Relaxed structures: Fe3GaSn2

In Fe3GaSn2, every Sn atom was replaced by Si, Zn, Sb or Pb. Each began in the structure of Fe3GaSn2, and the atoms and the lattice relaxed within its symmetry.

Fe3GaSn2 (P6/mmm), spin-polarized, relaxed in BEEF-vdW (VASP):
{"group": "P6/mmm", "cell": {"a": 5.167, "c": 4.509}, "sites": [["Fe", "3f", 0, 0.5, 0], ["Ga", "1a", 0, 0, 0], ["Sn", "2d", "1/3", "2/3", 0.5]]}

Fe3GaSn2 (P6/mmm), spin-polarized, relaxed in HSE06 (our DFT code):
{"group": "P6/mmm", "cell": {"a": 5.226, "c": 4.551}, "sites": [["Fe", "3f", 0, 0.5, 0], ["Ga", "1a", 0, 0, 0], ["Sn", "2d", "1/3", "2/3", 0.5]]}

Fe3GaSn2 (P6/mmm), spin-polarized, relaxed in HSE12 (our DFT code):
{"group": "P6/mmm", "cell": {"a": 5.243, "c": 4.56}, "sites": [["Fe", "3f", 0, 0.5, 0], ["Ga", "1a", 0, 0, 0], ["Sn", "2d", "1/3", "2/3", 0.5]]}

Fe3GaSi2 (P6/mmm), spin-polarized, relaxed in BEEF-vdW (VASP):
{"group": "P6/mmm", "cell": {"a": 4.966, "c": 3.833}, "sites": [["Fe", "3f", 0, 0.5, 0], ["Ga", "1a", 0, 0, 0], ["Si", "2d", "1/3", "2/3", 0.5]]}

Fe3GaSi2 (P6/mmm), spin-polarized, relaxed in HSE06 (our DFT code):
{"group": "P6/mmm", "cell": {"a": 4.975, "c": 3.947}, "sites": [["Fe", "3f", 0, 0.5, 0], ["Ga", "1a", 0, 0, 0], ["Si", "2d", "1/3", "2/3", 0.5]]}

Fe3GaSi2 (P6/mmm), spin-polarized, relaxed in HSE12 (our DFT code):
{"group": "P6/mmm", "cell": {"a": 4.993, "c": 3.968}, "sites": [["Fe", "3f", 0, 0.5, 0], ["Ga", "1a", 0, 0, 0], ["Si", "2d", "1/3", "2/3", 0.5]]}

Fe3GaZn2 (P6/mmm), spin-polarized, not the ground state, relaxed in PBEsol (our DFT code):
{"group": "P6/mmm", "cell": {"a": 4.861, "c": 4.197}, "sites": [["Fe", "3f", 0, 0.5, 0], ["Ga", "1a", 0, 0, 0], ["Zn", "2d", "1/3", "2/3", 0.5]]}

Fe3GaZn2 (P6/mmm), spin-polarized, not the ground state, relaxed in BEEF-vdW (VASP):
{"group": "P6/mmm", "cell": {"a": 5.002, "c": 4.31}, "sites": [["Fe", "3f", 0, 0.5, 0], ["Ga", "1a", 0, 0, 0], ["Zn", "2d", "1/3", "2/3", 0.5]]}

Fe3GaZn2 (P6/mmm), spin-polarized, not the ground state, relaxed in HSE06 (our DFT code):
{"group": "P6/mmm", "cell": {"a": 5.142, "c": 4.294}, "sites": [["Fe", "3f", 0, 0.5, 0], ["Ga", "1a", 0, 0, 0], ["Zn", "2d", "1/3", "2/3", 0.5]]}

Fe3GaZn2 (P6/mmm), spin-polarized, not the ground state, relaxed in HSE12 (our DFT code):
{"group": "P6/mmm", "cell": {"a": 5.164, "c": 4.313}, "sites": [["Fe", "3f", 0, 0.5, 0], ["Ga", "1a", 0, 0, 0], ["Zn", "2d", "1/3", "2/3", 0.5]]}

Fe3GaSb2 (P6/mmm), spin-polarized, relaxed in PBEsol (our DFT code):
{"group": "P6/mmm", "cell": {"a": 5.131, "c": 4.235}, "sites": [["Fe", "3f", 0, 0.5, 0], ["Ga", "1a", 0, 0, 0], ["Sb", "2d", "1/3", "2/3", 0.5]]}

Fe3GaSb2 (P6/mmm), spin-polarized, relaxed in BEEF-vdW (VASP):
{"group": "P6/mmm", "cell": {"a": 5.247, "c": 4.35}, "sites": [["Fe", "3f", 0, 0.5, 0], ["Ga", "1a", 0, 0, 0], ["Sb", "2d", "1/3", "2/3", 0.5]]}

Fe3GaSb2 (P6/mmm), spin-polarized, relaxed in HSE06 (our DFT code):
{"group": "P6/mmm", "cell": {"a": 5.314, "c": 4.527}, "sites": [["Fe", "3f", 0, 0.5, 0], ["Ga", "1a", 0, 0, 0], ["Sb", "2d", "1/3", "2/3", 0.5]]}

Fe3GaSb2 (P6/mmm), spin-polarized, relaxed in HSE12 (our DFT code):
{"group": "P6/mmm", "cell": {"a": 5.339, "c": 4.553}, "sites": [["Fe", "3f", 0, 0.5, 0], ["Ga", "1a", 0, 0, 0], ["Sb", "2d", "1/3", "2/3", 0.5]]}

Fe3GaPb2 (P6/mmm), spin-polarized, relaxed in PBEsol (our DFT code):
{"group": "P6/mmm", "cell": {"a": 5.132, "c": 4.597}, "sites": [["Fe", "3f", 0, 0.5, 0], ["Ga", "1a", 0, 0, 0], ["Pb", "2d", "1/3", "2/3", 0.5]]}

Fe3GaPb2 (P6/mmm), spin-polarized, relaxed in BEEF-vdW (VASP):
{"group": "P6/mmm", "cell": {"a": 5.259, "c": 4.75}, "sites": [["Fe", "3f", 0, 0.5, 0], ["Ga", "1a", 0, 0, 0], ["Pb", "2d", "1/3", "2/3", 0.5]]}

Fe3GaPb2 (P6/mmm), spin-polarized, relaxed in HSE06 (our DFT code):
{"group": "P6/mmm", "cell": {"a": 5.347, "c": 4.777}, "sites": [["Fe", "3f", 0, 0.5, 0], ["Ga", "1a", 0, 0, 0], ["Pb", "2d", "1/3", "2/3", 0.5]]}

Fe3GaPb2 (P6/mmm), spin-polarized, relaxed in HSE12 (our DFT code):
{"group": "P6/mmm", "cell": {"a": 5.371, "c": 4.8}, "sites": [["Fe", "3f", 0, 0.5, 0], ["Ga", "1a", 0, 0, 0], ["Pb", "2d", "1/3", "2/3", 0.5]]}

Fe3GaZn2 (P6/mmm), held on the lattice of Fe3GaSn2, spin-polarized, relaxed in r2SCAN (our DFT code):
{"group": "P6/mmm", "cell": {"a": 5.129, "c": 4.51}, "sites": [["Fe", "3f", 0, 0.5, 0], ["Ga", "1a", 0, 0, 0], ["Zn", "2d", "1/3", "2/3", 0.5]]}

Fe3GaZn2 (P6/mmm), held on the lattice of Fe3GaSn2, spin-polarized, relaxed in PBEsol (our DFT code):
{"group": "P6/mmm", "cell": {"a": 5.063, "c": 4.413}, "sites": [["Fe", "3f", 0, 0.5, 0], ["Ga", "1a", 0, 0, 0], ["Zn", "2d", "1/3", "2/3", 0.5]]}

Fe3GaZn2 (P6/mmm), held on the lattice of Fe3GaSn2, spin-polarized, relaxed in BEEF-vdW (VASP):
{"group": "P6/mmm", "cell": {"a": 5.167, "c": 4.515}, "sites": [["Fe", "3f", 0, 0.5, 0], ["Ga", "1a", 0, 0, 0], ["Zn", "2d", "1/3", "2/3", 0.5]]}

Fe3GaZn2 (P6/mmm), held on the lattice of Fe3GaSn2, spin-polarized, relaxed in HSE06 (our DFT code):
{"group": "P6/mmm", "cell": {"a": 5.23, "c": 4.55}, "sites": [["Fe", "3f", 0, 0.5, 0], ["Ga", "1a", 0, 0, 0], ["Zn", "2d", "1/3", "2/3", 0.5]]}

Fe3GaZn2 (P6/mmm), held on the lattice of Fe3GaSn2, spin-polarized, relaxed in HSE12 (our DFT code):
{"group": "P6/mmm", "cell": {"a": 5.244, "c": 4.56}, "sites": [["Fe", "3f", 0, 0.5, 0], ["Ga", "1a", 0, 0, 0], ["Zn", "2d", "1/3", "2/3", 0.5]]}
